Relaxed structures from a DFT study of an adlayer of EtCp on Al/Co-terminated CoAl(110)

They can include metastable forms and reference structures, such as a clean host or a free molecule. Learned potentials proposed many of the starting structures, and made any amorphous part.

A slab (Al56C7Co56H9), relaxed in rev-vdW-DF2 with the first 56 atoms held:
128
Lattice="13.9062 0 0 -4.6354 11.472 0 0 0 27.5" pbc="T T F"
Al 0 0 6
Al 6.953 0 6
Co 4.635 0.819 6
Co 11.589 0.819 6
Al 2.318 1.639 6
Al 9.271 1.639 6
Co 0 2.458 6
Co 6.953 2.458 6
Al 4.635 3.278 6
Al 11.589 3.278 6
Co 2.318 4.097 6
Co 9.271 4.097 6
Al 0 4.917 6
Al 6.953 4.917 6
Co -2.318 5.736 6
Co 4.635 5.736 6
Al 2.318 6.555 6
Al 9.271 6.555 6
Co 0 7.375 6
Co 6.953 7.375 6
Al -2.318 8.194 6
Al 4.635 8.194 6
Co 2.318 9.014 6
Co 9.271 9.014 6
Al 0 9.833 6
Al 6.953 9.833 6
Co -2.318 10.653 6
Co 4.635 10.653 6
Al 3.477 0 8.007
Al 10.43 0 8.007
Co 1.159 0.819 8.007
Co 8.112 0.819 8.007
Al 5.794 1.639 8.007
Al 12.747 1.639 8.007
Co 3.477 2.458 8.007
Co 10.43 2.458 8.007
Al 1.159 3.278 8.007
Al 8.112 3.278 8.007
Co -1.159 4.097 8.007
Co 5.794 4.097 8.007
Al 3.477 4.917 8.007
Al 10.43 4.917 8.007
Co 1.159 5.736 8.007
Co 8.112 5.736 8.007
Al -1.159 6.555 8.007
Al 5.794 6.555 8.007
Co 3.477 7.375 8.007
Co 10.43 7.375 8.007
Al 1.159 8.194 8.007
Al 8.112 8.194 8.007
Co -1.159 9.014 8.007
Co 5.794 9.014 8.007
Al -3.477 9.833 8.007
Al 3.477 9.833 8.007
Co 1.159 10.653 8.007
Co 8.112 10.653 8.007
Co 4.626 0.831 10.001
Co 11.59 0.823 9.994
Al 2.319 1.636 10.036
Al 9.276 1.638 10.005
Co -0.001 2.452 9.987
Co 6.948 2.471 10
Al 11.59 3.279 10.017
Co 2.33 4.085 10.029
Co 9.273 4.101 9.988
Al -0.009 4.914 9.998
Al 6.957 4.914 10.035
Co 4.641 5.721 10.035
Co 11.586 5.735 9.993
Al 2.312 6.563 10.013
Al 9.274 6.557 10.007
Co -0.011 7.378 9.985
Co 6.961 7.376 9.984
Al -2.322 8.194 10.015
Al 4.638 8.198 10.012
Co 2.321 9.011 9.99
Co 9.268 9.013 9.991
Al -0.003 9.832 10.005
Al 6.955 9.835 10.014
Co -2.324 10.653 9.988
Co 4.644 10.651 9.988
Al 2.325 11.466 10.002
Al 9.266 11.469 10.009
Al 4.636 3.279 10.073
Co 1.132 0.794 11.937
Co 8.125 0.822 11.92
Co 10.428 2.454 11.936
Co -1.15 4.105 11.941
Co 1.09 5.754 11.904
Co 8.147 5.755 11.937
Co 3.461 7.433 11.947
Co 10.418 7.371 11.935
Co -1.167 9.02 11.937
Co 5.801 9.021 11.938
Co 1.158 10.649 11.919
Co 8.11 10.659 11.938
Al 10.434 0.001 12.135
Al 5.824 1.601 12.052
Al 12.739 1.646 12.135
Co 3.486 2.445 12.085
Al 1.139 3.27 12.07
Al 8.137 3.278 12.077
Co 5.81 4.083 12.088
Al 10.445 4.911 12.134
Al 3.411 4.991 12.097
Al -1.186 6.569 12.14
Al 5.815 6.574 12.053
Al 1.133 8.21 12.098
Al 8.111 8.209 12.136
Al -3.485 9.819 12.131
Al 3.478 9.864 12.119
Al -1.164 11.452 12.081
C 4.385 2.328 13.967
C 3.248 3.218 14.021
C 5.618 3.18 13.966
C 5.194 4.559 14.032
H 3.243 7.406 14.106
C 3.712 4.63 14.152
H 4.384 1.362 14.478
H 6.525 2.833 14.468
H 2.319 2.917 14.512
H 5.819 5.312 14.52
H 1.966 5.44 15.083
C 3.474 6.987 15.119
C 3.062 5.524 15.186
H 4.551 7.136 15.287
H 2.924 7.599 15.849
H 3.313 5.133 16.194

A slab (Al56C7Co56H9), relaxed in rev-vdW-DF2 with the first 56 atoms held:
128
Lattice="13.9062 0 0 -4.6354 11.472 0 0 0 27.5" pbc="T T F"
Al 0 0 6
Al 6.953 0 6
Co 4.635 0.819 6
Co 11.589 0.819 6
Al 2.318 1.639 6
Al 9.271 1.639 6
Co 0 2.458 6
Co 6.953 2.458 6
Al 4.635 3.278 6
Al 11.589 3.278 6
Co 2.318 4.097 6
Co 9.271 4.097 6
Al 0 4.917 6
Al 6.953 4.917 6
Co -2.318 5.736 6
Co 4.635 5.736 6
Al 2.318 6.555 6
Al 9.271 6.555 6
Co 0 7.375 6
Co 6.953 7.375 6
Al -2.318 8.194 6
Al 4.635 8.194 6
Co 2.318 9.014 6
Co 9.271 9.014 6
Al 0 9.833 6
Al 6.953 9.833 6
Co -2.318 10.653 6
Co 4.635 10.653 6
Al 3.477 0 8.007
Al 10.43 0 8.007
Co 1.159 0.819 8.007
Co 8.112 0.819 8.007
Al 5.794 1.639 8.007
Al 12.747 1.639 8.007
Co 3.477 2.458 8.007
Co 10.43 2.458 8.007
Al 1.159 3.278 8.007
Al 8.112 3.278 8.007
Co -1.159 4.097 8.007
Co 5.794 4.097 8.007
Al 3.477 4.917 8.007
Al 10.43 4.917 8.007
Co 1.159 5.736 8.007
Co 8.112 5.736 8.007
Al -1.159 6.555 8.007
Al 5.794 6.555 8.007
Co 3.477 7.375 8.007
Co 10.43 7.375 8.007
Al 1.159 8.194 8.007
Al 8.112 8.194 8.007
Co -1.159 9.014 8.007
Co 5.794 9.014 8.007
Al -3.477 9.833 8.007
Al 3.477 9.833 8.007
Co 1.159 10.653 8.007
Co 8.112 10.653 8.007
Al 6.954 0.001 10.007
Al 13.903 0.001 10.017
Co 4.636 0.817 9.987
Co 11.589 0.822 9.993
Al 2.313 1.635 9.997
Al 9.273 1.64 10.017
Co -0.006 2.464 9.987
Co 6.961 2.456 9.989
Al 4.644 3.271 10.01
Al 11.587 3.28 10.011
Co 2.317 4.112 10.014
Co 9.272 4.1 9.993
Al 0.006 4.924 10.047
Al 6.957 4.918 10.002
Co -2.317 5.735 9.992
Co 4.625 5.741 10.005
Al 9.269 6.556 10.017
Co 0.009 7.36 10.002
Co 6.952 7.38 9.989
Al -2.324 8.195 10.005
Al 4.633 8.194 10.035
Co 2.325 9 9.994
Co 9.267 9.014 9.994
Al -0.007 9.841 10.007
Al 6.953 9.835 10.012
Co -2.325 10.654 9.99
Co 4.637 10.652 9.991
Al 2.318 6.552 10.063
Co 1.165 0.831 11.934
Co 8.105 0.824 11.937
Co 3.459 2.427 11.909
Co 10.439 2.468 11.938
Co -1.187 4.091 11.943
Co 5.832 4.096 11.919
Co 8.098 5.732 11.938
Co 10.426 7.389 11.937
Co -1.189 9.015 11.923
Co 5.804 9.033 11.94
Co 1.162 10.669 11.927
Co 8.104 10.651 11.939
Al 1.105 8.25 12.044
Al 10.425 0.016 12.126
Al 5.789 1.647 12.121
Al 12.751 1.631 12.13
Al 1.143 3.283 12.068
Al 8.125 3.272 12.137
Al 3.542 4.859 12.123
Al 10.412 4.93 12.13
Co 1.185 5.761 12.115
Al -1.182 6.562 12.092
Al 5.8 6.563 12.084
Co 3.466 7.382 12.055
Al 8.113 8.191 12.13
Al -3.488 9.848 12.135
Al 3.471 9.853 12.094
Al -1.157 11.457 12.125
C 1.875 6.925 13.881
C 3.337 7.04 14.075
C 1.482 5.547 14.175
H 1.239 7.749 14.244
H 2.486 2.754 14.346
H 3.755 7.932 14.55
H 0.506 5.301 14.6
C 3.763 5.726 14.561
C 2.687 4.859 14.657
H 4.784 5.492 14.863
H 4.844 3.084 15.143
C 2.701 3.462 15.182
C 4.004 3.038 15.853
H 1.845 3.343 15.872
H 3.932 2.003 16.213
H 4.243 3.685 16.71

A slab (Al56C7Co56H9), relaxed in rev-vdW-DF2 with the first 56 atoms held:
128
Lattice="13.9062 0 0 -4.6354 11.472 0 0 0 27.5" pbc="T T F"
Al 0 0 6
Al 6.953 0 6
Co 4.635 0.819 6
Co 11.589 0.819 6
Al 2.318 1.639 6
Al 9.271 1.639 6
Co 0 2.458 6
Co 6.953 2.458 6
Al 4.635 3.278 6
Al 11.589 3.278 6
Co 2.318 4.097 6
Co 9.271 4.097 6
Al 0 4.917 6
Al 6.953 4.917 6
Co -2.318 5.736 6
Co 4.635 5.736 6
Al 2.318 6.555 6
Al 9.271 6.555 6
Co 0 7.375 6
Co 6.953 7.375 6
Al -2.318 8.194 6
Al 4.635 8.194 6
Co 2.318 9.014 6
Co 9.271 9.014 6
Al 0 9.833 6
Al 6.953 9.833 6
Co -2.318 10.653 6
Co 4.635 10.653 6
Al 3.477 0 8.007
Al 10.43 0 8.007
Co 1.159 0.819 8.007
Co 8.112 0.819 8.007
Al 5.794 1.639 8.007
Al 12.747 1.639 8.007
Co 3.477 2.458 8.007
Co 10.43 2.458 8.007
Al 1.159 3.278 8.007
Al 8.112 3.278 8.007
Co -1.159 4.097 8.007
Co 5.794 4.097 8.007
Al 3.477 4.917 8.007
Al 10.43 4.917 8.007
Co 1.159 5.736 8.007
Co 8.112 5.736 8.007
Al -1.159 6.555 8.007
Al 5.794 6.555 8.007
Co 3.477 7.375 8.007
Co 10.43 7.375 8.007
Al 1.159 8.194 8.007
Al 8.112 8.194 8.007
Co -1.159 9.014 8.007
Co 5.794 9.014 8.007
Al -3.477 9.833 8.007
Al 3.477 9.833 8.007
Co 1.159 10.653 8.007
Co 8.112 10.653 8.007
Al 0.008 0.002 9.999
Al 6.952 0.003 10.037
Co 4.634 0.816 9.988
Co 11.575 0.831 10.033
Al 2.317 1.638 10.017
Co 6.959 2.446 9.999
Co 0.001 2.464 9.988
Al 4.63 3.279 10.006
Al 11.586 3.28 10.037
Co 2.316 4.095 9.995
Co 9.279 4.086 10
Al 0.004 4.919 10.009
Al 6.947 4.923 10.002
Co -2.312 5.736 9.988
Co 4.628 5.737 9.99
Al 2.317 6.555 10.017
Al 9.272 6.558 10.005
Co 0.002 7.375 9.992
Co 6.953 7.373 9.983
Al -2.314 8.194 10.016
Al 4.63 8.188 9.999
Co 2.311 9.014 9.987
Co 9.28 9.01 9.988
Al -0.003 9.832 10.007
Al 6.96 9.825 10.007
Co -2.315 10.654 9.994
Co 4.629 10.67 10.033
Al 9.272 1.637 10.076
Co 1.151 0.811 11.941
Co 3.479 2.465 11.937
Co -1.132 4.122 11.938
Co 5.782 4.097 11.919
Co 1.158 5.729 11.938
Co 8.113 5.741 11.92
Co 3.486 7.376 11.94
Co 10.43 7.37 11.937
Co -1.146 9.018 11.936
Co 5.792 8.951 11.906
Co 1.126 10.634 11.937
Co 8.172 10.631 11.906
Al 3.463 0.007 12.133
Co 8.099 0.832 12.09
Al 5.772 1.64 12.078
Al 12.766 1.644 12.071
Co 10.422 2.473 12.089
Al 1.168 3.271 12.134
Al 8.083 3.315 12.053
Al 3.474 4.922 12.135
Al 10.435 4.936 12.079
Al 5.797 6.532 12.137
Al -1.155 6.571 12.13
Al 1.166 8.18 12.134
Al 8.118 8.183 12.115
Al -3.452 9.819 12.139
Al 3.464 9.816 12.071
Al 5.855 11.386 12.111
C 8.728 0.362 14.042
C 8.286 1.735 13.97
C 10.656 1.721 14.041
C 9.511 2.599 13.971
C 10.207 0.31 14.169
H 11.585 2.039 14.523
H 7.375 2.072 14.472
H 9.5 3.57 14.473
H 3.481 11.066 14.524
H 5.87 9.832 15.019
H 7.308 10.847 15.021
C 6.218 10.865 15.19
C 5.913 11.293 16.633
H 10.919 0.837 16.834
H 4.831 11.285 16.83
H 6.392 10.611 17.351

A slab (Al56C7Co56H9), relaxed in rev-vdW-DF2 with the first 56 atoms held:
128
Lattice="13.9062 0 0 -4.6354 11.472 0 0 0 27.5" pbc="T T F"
Al 0 0 6
Al 6.953 0 6
Co 4.635 0.819 6
Co 11.589 0.819 6
Al 2.318 1.639 6
Al 9.271 1.639 6
Co 0 2.458 6
Co 6.953 2.458 6
Al 4.635 3.278 6
Al 11.589 3.278 6
Co 2.318 4.097 6
Co 9.271 4.097 6
Al 0 4.917 6
Al 6.953 4.917 6
Co -2.318 5.736 6
Co 4.635 5.736 6
Al 2.318 6.555 6
Al 9.271 6.555 6
Co 0 7.375 6
Co 6.953 7.375 6
Al -2.318 8.194 6
Al 4.635 8.194 6
Co 2.318 9.014 6
Co 9.271 9.014 6
Al 0 9.833 6
Al 6.953 9.833 6
Co -2.318 10.653 6
Co 4.635 10.653 6
Al 3.477 0 8.007
Al 10.43 0 8.007
Co 1.159 0.819 8.007
Co 8.112 0.819 8.007
Al 5.794 1.639 8.007
Al 12.747 1.639 8.007
Co 3.477 2.458 8.007
Co 10.43 2.458 8.007
Al 1.159 3.278 8.007
Al 8.112 3.278 8.007
Co -1.159 4.097 8.007
Co 5.794 4.097 8.007
Al 3.477 4.917 8.007
Al 10.43 4.917 8.007
Co 1.159 5.736 8.007
Co 8.112 5.736 8.007
Al -1.159 6.555 8.007
Al 5.794 6.555 8.007
Co 3.477 7.375 8.007
Co 10.43 7.375 8.007
Al 1.159 8.194 8.007
Al 8.112 8.194 8.007
Co -1.159 9.014 8.007
Co 5.794 9.014 8.007
Al -3.477 9.833 8.007
Al 3.477 9.833 8.007
Co 1.159 10.653 8.007
Co 8.112 10.653 8.007
Al 0.004 -0.001 10.007
Al 6.962 0.003 10.046
Co 4.639 0.813 9.988
Co 11.579 0.832 9.995
Al 2.319 1.637 10.017
Co 0 2.459 9.991
Co 6.966 2.453 10.012
Al 4.629 3.275 9.996
Al 11.586 3.275 10.037
Co 2.316 4.095 9.993
Co 9.272 4.085 10.007
Al 0.001 4.915 10.012
Al 6.949 4.926 10.009
Co -2.313 5.733 9.989
Co 4.628 5.737 9.988
Al 2.315 6.555 10.016
Al 9.274 6.559 10.002
Co -0.001 7.373 9.992
Co 6.952 7.377 9.986
Al -2.316 8.194 10.019
Al 4.633 8.191 10.005
Co 2.316 9.016 9.991
Co 9.277 9.012 9.993
Al 0.001 9.831 10.012
Al 6.96 9.825 10.007
Co -2.314 10.653 9.995
Co 4.625 10.667 10.002
Al 9.268 1.64 10.062
Co 1.162 0.807 11.938
Co 3.492 2.46 11.934
Co -1.137 4.102 11.941
Co 5.76 4.091 11.905
Co 1.151 5.726 11.938
Co 8.126 5.771 11.918
Co 3.485 7.368 11.937
Co 10.421 7.366 11.94
Co -1.15 9.017 11.939
Co 5.786 8.987 11.923
Co 1.146 10.63 11.944
Co 8.133 10.651 11.925
Al 5.834 11.404 12.043
Al 3.474 0.003 12.13
Co 8.142 0.831 12.111
Al 5.796 1.624 12.07
Al 12.766 1.628 12.092
Co 10.428 2.444 12.06
Al 1.174 3.265 12.129
Al 8.075 3.359 12.127
Al 3.464 4.921 12.129
Al 10.438 4.92 12.086
Al 5.799 6.542 12.121
Al -1.164 6.562 12.129
Al 1.163 8.176 12.127
Al 8.108 8.207 12.135
Al -3.468 9.821 12.135
Al 3.477 9.81 12.094
C 9.52 1.13 13.868
C 10.068 2.486 14.079
H 10.112 0.273 14.231
C 8.085 1.165 14.166
H 5.71 2.913 14.397
H 11.048 2.617 14.547
H 7.568 0.305 14.599
C 8.942 3.283 14.571
C 7.794 2.515 14.664
H 9.025 4.325 14.882
H 6.72 5.095 15.129
C 6.471 2.935 15.213
H 6.134 2.16 15.927
C 6.449 4.316 15.859
H 5.443 4.549 16.235
H 7.153 4.376 16.703

A slab (Al56C7Co56H9), relaxed in rev-vdW-DF2 with the first 56 atoms held:
128
Lattice="13.9062 0 0 -4.6354 11.472 0 0 0 27.5" pbc="T T F"
Al 0 0 6
Al 6.953 0 6
Co 4.635 0.819 6
Co 11.589 0.819 6
Al 2.318 1.639 6
Al 9.271 1.639 6
Co 0 2.458 6
Co 6.953 2.458 6
Al 4.635 3.278 6
Al 11.589 3.278 6
Co 2.318 4.097 6
Co 9.271 4.097 6
Al 0 4.917 6
Al 6.953 4.917 6
Co -2.318 5.736 6
Co 4.635 5.736 6
Al 2.318 6.555 6
Al 9.271 6.555 6
Co 0 7.375 6
Co 6.953 7.375 6
Al -2.318 8.194 6
Al 4.635 8.194 6
Co 2.318 9.014 6
Co 9.271 9.014 6
Al 0 9.833 6
Al 6.953 9.833 6
Co -2.318 10.653 6
Co 4.635 10.653 6
Al 3.477 0 8.007
Al 10.43 0 8.007
Co 1.159 0.819 8.007
Co 8.112 0.819 8.007
Al 5.794 1.639 8.007
Al 12.747 1.639 8.007
Co 3.477 2.458 8.007
Co 10.43 2.458 8.007
Al 1.159 3.278 8.007
Al 8.112 3.278 8.007
Co -1.159 4.097 8.007
Co 5.794 4.097 8.007
Al 3.477 4.917 8.007
Al 10.43 4.917 8.007
Co 1.159 5.736 8.007
Co 8.112 5.736 8.007
Al -1.159 6.555 8.007
Al 5.794 6.555 8.007
Co 3.477 7.375 8.007
Co 10.43 7.375 8.007
Al 1.159 8.194 8.007
Al 8.112 8.194 8.007
Co -1.159 9.014 8.007
Co 5.794 9.014 8.007
Al -3.477 9.833 8.007
Al 3.477 9.833 8.007
Co 1.159 10.653 8.007
Co 8.112 10.653 8.007
Al 6.954 0.002 10.008
Al 13.903 -0.001 10.016
Co 4.634 0.819 9.991
Co 11.589 0.821 9.992
Al 2.313 1.634 10
Al 9.273 1.64 10.017
Co -0.007 2.462 9.984
Co 6.96 2.456 9.989
Al 4.643 3.27 10.014
Al 11.586 3.28 10.01
Co 2.318 4.11 10.014
Co 9.272 4.099 9.993
Al 0.005 4.924 10.046
Al 6.959 4.918 10
Co -2.316 5.735 9.992
Co 4.627 5.742 10.002
Al 9.27 6.556 10.017
Co 0.009 7.359 10.003
Co 6.952 7.38 9.988
Al -2.323 8.194 10.006
Al 4.633 8.194 10.036
Co 2.325 9 9.995
Co 9.268 9.013 9.994
Al -0.007 9.84 10.007
Al 6.953 9.835 10.013
Co -2.325 10.653 9.99
Co 4.637 10.652 9.991
Al 2.319 6.553 10.063
Co 1.159 0.826 11.933
Co 8.106 0.824 11.938
Co 3.456 2.426 11.926
Co 10.439 2.468 11.938
Co -1.189 4.09 11.942
Co 5.836 4.1 11.917
Co 8.098 5.731 11.938
Co 10.427 7.387 11.937
Co -1.187 9.012 11.924
Co 5.805 9.033 11.941
Co 8.104 10.65 11.939
Co 1.163 10.669 11.928
Al 1.108 8.248 12.046
Al 10.426 0.016 12.126
Al 5.791 1.648 12.124
Al 12.748 1.629 12.129
Al 1.136 3.279 12.054
Al 8.127 3.272 12.137
Al 3.548 4.866 12.104
Al 10.412 4.929 12.131
Co 1.187 5.755 12.109
Al -1.179 6.559 12.095
Al 5.803 6.566 12.082
Co 3.465 7.383 12.061
Al 8.114 8.191 12.13
Al -3.488 9.844 12.136
Al 3.471 9.853 12.095
Al -1.159 11.454 12.125
C 1.909 6.922 13.888
H 2.927 2.764 14.145
C 3.369 7.022 14.085
C 1.499 5.545 14.165
H 1.278 7.749 14.255
C 3.782 5.695 14.545
C 2.697 4.836 14.627
H 0.518 5.313 14.585
H 3.801 7.906 14.561
H 4.799 5.436 14.844
H 0.612 2.964 15.101
C 2.752 3.407 15.057
H 3.649 3.249 15.678
C 1.494 2.898 15.757
H 1.612 1.843 16.039
H 1.282 3.479 16.667

A slab (Al56C14Co56H18), relaxed in rev-vdW-DF2 with the first 56 atoms held:
144
Lattice="13.9062 0 0 -4.6354 11.472 0 0 0 27.5" pbc="T T F"
Al 0 0 6
Al 6.953 0 6
Co 4.635 0.819 6
Co 11.589 0.819 6
Al 2.318 1.639 6
Al 9.271 1.639 6
Co 0 2.458 6
Co 6.953 2.458 6
Al 4.635 3.278 6
Al 11.589 3.278 6
Co 2.318 4.097 6
Co 9.271 4.097 6
Al 0 4.917 6
Al 6.953 4.917 6
Co -2.318 5.736 6
Co 4.635 5.736 6
Al 2.318 6.555 6
Al 9.271 6.555 6
Co 0 7.375 6
Co 6.953 7.375 6
Al -2.318 8.194 6
Al 4.635 8.194 6
Co 2.318 9.014 6
Co 9.271 9.014 6
Al 0 9.833 6
Al 6.953 9.833 6
Co -2.318 10.653 6
Co 4.635 10.653 6
Al 3.477 0 8.007
Al 10.43 0 8.007
Co 1.159 0.819 8.007
Co 8.112 0.819 8.007
Al 5.794 1.639 8.007
Al 12.747 1.639 8.007
Co 3.477 2.458 8.007
Co 10.43 2.458 8.007
Al 1.159 3.278 8.007
Al 8.112 3.278 8.007
Co -1.159 4.097 8.007
Co 5.794 4.097 8.007
Al 3.477 4.917 8.007
Al 10.43 4.917 8.007
Co 1.159 5.736 8.007
Co 8.112 5.736 8.007
Al -1.159 6.555 8.007
Al 5.794 6.555 8.007
Co 3.477 7.375 8.007
Co 10.43 7.375 8.007
Al 1.159 8.194 8.007
Al 8.112 8.194 8.007
Co -1.159 9.014 8.007
Co 5.794 9.014 8.007
Al -3.477 9.833 8.007
Al 3.477 9.833 8.007
Co 1.159 10.653 8.007
Co 8.112 10.653 8.007
Al 13.899 0.008 10.012
Co 4.649 0.808 9.99
Co 11.58 0.829 9.979
Al 2.317 1.645 10.001
Al 9.266 1.642 10.033
Co 6.961 2.445 9.998
Co 0.001 2.455 9.987
Al 4.63 3.285 9.999
Al 11.591 3.28 10.001
Co 2.318 4.097 9.981
Co 9.271 4.097 9.982
Al 0.005 4.91 9.999
Al 6.95 4.914 10.001
Co 4.635 5.739 9.987
Co 11.581 5.75 9.998
Al 2.319 6.549 10.001
Al 9.276 6.552 10.033
Co -0.013 7.386 9.99
Co 6.961 7.365 9.979
Al 4.643 8.186 10.012
Co 2.314 9.033 10.028
Co 9.286 9.005 10.031
Al 6.953 9.833 9.985
Co -2.314 10.634 10.028
Co 4.621 10.662 10.031
Al 6.956 -0.001 10.068
Al -2.32 8.195 10.068
Al 0 9.833 10.058
Co 1.147 0.881 11.931
Co 3.474 2.466 11.92
Co 10.448 2.488 11.934
Co -1.155 4.093 11.92
Co 5.79 4.101 11.92
Co 1.162 5.729 11.92
Co 8.093 5.706 11.934
Co 3.489 7.314 11.931
Co 5.863 9.002 11.91
Co 8.044 10.665 11.91
Al 3.471 0.024 12.025
Al 1.165 8.171 12.025
Al 10.425 0.02 12.074
Co 8.101 0.834 12.083
Al 5.764 1.684 12.055
Al 12.734 1.652 12.105
Al 1.159 3.304 12.126
Al 8.106 3.287 12.08
Al 3.477 4.89 12.126
Al 10.435 4.908 12.08
Al -1.129 6.511 12.055
Al 5.808 6.542 12.105
Co 10.441 7.361 12.083
Al 8.116 8.174 12.074
Co -1.174 8.987 12.091
Al 3.544 9.75 12.102
Al -3.543 9.916 12.102
Co 1.173 10.68 12.091
C 5.995 0.11 13.965
C 8.366 0.076 14.017
C 7.227 0.963 13.968
C -2.592 7.231 13.968
C -1.36 8.084 13.965
C 10.176 8.118 14.017
C -1.788 9.465 14.025
C 1.788 10.202 14.025
H 0.943 0.844 14.185
H 3.694 7.351 14.184
C -3.272 9.532 14.155
C 3.272 10.134 14.154
H 9.295 0.381 14.508
H 5.09 0.461 14.471
H 7.224 1.931 14.475
H 11.317 6.263 14.475
H -0.456 7.733 14.471
H 9.246 7.814 14.508
H 1.172 9.441 14.514
H -1.172 10.225 14.515
H 5.012 9.324 15.093
H 8.894 10.343 15.091
C 1.151 0.395 15.185
C 3.485 7.799 15.184
C 3.916 9.258 15.209
C -3.916 10.408 15.208
H 2.228 0.521 15.375
H 2.408 7.672 15.373
H 0.603 0.991 15.931
H 4.032 7.203 15.93
H 3.68 9.683 16.208
H -3.682 9.983 16.208

A slab (Al56C14Co56H18), relaxed in rev-vdW-DF2 with the first 56 atoms held:
144
Lattice="13.9062 0 0 -4.6354 11.472 0 0 0 27.5" pbc="T T F"
Al 0 0 6
Al 6.953 0 6
Co 4.635 0.819 6
Co 11.589 0.819 6
Al 2.318 1.639 6
Al 9.271 1.639 6
Co 0 2.458 6
Co 6.953 2.458 6
Al 4.635 3.278 6
Al 11.589 3.278 6
Co 2.318 4.097 6
Co 9.271 4.097 6
Al 0 4.917 6
Al 6.953 4.917 6
Co -2.318 5.736 6
Co 4.635 5.736 6
Al 2.318 6.555 6
Al 9.271 6.555 6
Co 0 7.375 6
Co 6.953 7.375 6
Al -2.318 8.194 6
Al 4.635 8.194 6
Co 2.318 9.014 6
Co 9.271 9.014 6
Al 0 9.833 6
Al 6.953 9.833 6
Co -2.318 10.653 6
Co 4.635 10.653 6
Al 3.477 0 8.007
Al 10.43 0 8.007
Co 1.159 0.819 8.007
Co 8.112 0.819 8.007
Al 5.794 1.639 8.007
Al 12.747 1.639 8.007
Co 3.477 2.458 8.007
Co 10.43 2.458 8.007
Al 1.159 3.278 8.007
Al 8.112 3.278 8.007
Co -1.159 4.097 8.007
Co 5.794 4.097 8.007
Al 3.477 4.917 8.007
Al 10.43 4.917 8.007
Co 1.159 5.736 8.007
Co 8.112 5.736 8.007
Al -1.159 6.555 8.007
Al 5.794 6.555 8.007
Co 3.477 7.375 8.007
Co 10.43 7.375 8.007
Al 1.159 8.194 8.007
Al 8.112 8.194 8.007
Co -1.159 9.014 8.007
Co 5.794 9.014 8.007
Al -3.477 9.833 8.007
Al 3.477 9.833 8.007
Co 1.159 10.653 8.007
Co 8.112 10.653 8.007
Al 6.955 0.005 10.008
Co 4.641 0.819 9.988
Co 11.582 0.832 10.005
Al 2.321 1.641 9.989
Al 9.273 1.645 10.033
Co -0.017 2.463 10.002
Co 6.959 2.457 9.984
Al 4.639 3.274 10.001
Co 2.304 4.116 9.996
Co 9.282 4.09 9.995
Al 6.954 4.918 9.998
Co -2.309 5.713 9.996
Co 4.626 5.748 10
Al 9.267 6.566 10.008
Co 0.014 7.362 10.027
Co 6.95 7.381 9.987
Al -2.325 8.193 9.99
Al 4.639 8.192 10.037
Co 2.326 9 10.035
Co 9.27 9.012 9.985
Al -0.004 9.842 10.012
Al 6.954 9.831 9.994
Co -2.321 10.654 9.977
Co 4.639 10.658 9.978
Al 9.271 11.463 10.007
Al 11.588 3.273 10.057
Al -0.009 4.91 10.073
Al 2.317 6.56 10.069
Co 1.183 0.83 11.904
Co 8.097 0.823 11.939
Co 3.462 2.457 11.915
Co 5.797 4.109 11.919
Co 8.094 5.736 11.923
Co 10.446 7.403 11.928
Co -1.234 9.038 11.9
Co 5.838 9.039 11.937
Co 8.089 10.618 11.916
Co 1.151 10.719 11.944
Al 1.154 3.276 12.043
Al 10.385 4.985 12.049
Al 3.463 0.012 12.095
Al 10.422 0.007 12.091
Al 12.778 1.55 12.11
Al 5.777 1.68 12.115
Co 10.415 2.479 12.064
Al 8.088 3.295 12.086
Co -1.208 4.041 12.112
Al 3.501 4.878 12.056
Co 1.179 5.758 12.092
Al -1.18 6.563 12.058
Al 5.814 6.563 12.077
Co 3.494 7.357 12.088
Al 8.133 8.179 12.14
Al 1.088 8.284 12.095
Al 3.503 9.845 12.051
Al -3.508 9.857 12.13
C 11.26 3.705 13.867
C 2.056 5.647 13.974
C 3.305 6.474 13.973
C 0.941 6.568 14.006
C 2.915 7.864 14.029
C 10.697 2.361 14.093
C -1.204 3.646 14.148
C 1.434 7.969 14.145
H 0.979 10.75 14.132
H 10.689 4.574 14.238
H 1.133 1.849 14.361
H 9.706 2.239 14.538
H 2.033 4.685 14.496
H 4.209 6.107 14.468
H -0.004 6.314 14.495
H 3.557 8.605 14.513
C 11.807 1.552 14.596
H -0.684 4.49 14.607
C 12.97 2.295 14.664
H 11.71 0.511 14.906
H -0.298 8.787 15.092
C 1.223 10.319 15.135
H 9.369 11.172 15.134
C 0.389 1.855 15.194
C 0.799 8.859 15.192
H 2.305 10.454 15.286
C 0.394 0.48 15.854
H 0.756 2.627 15.897
H 0.693 10.927 15.883
H 1.402 0.231 16.218
H 1.052 8.456 16.196
H 13.607 0.44 16.708
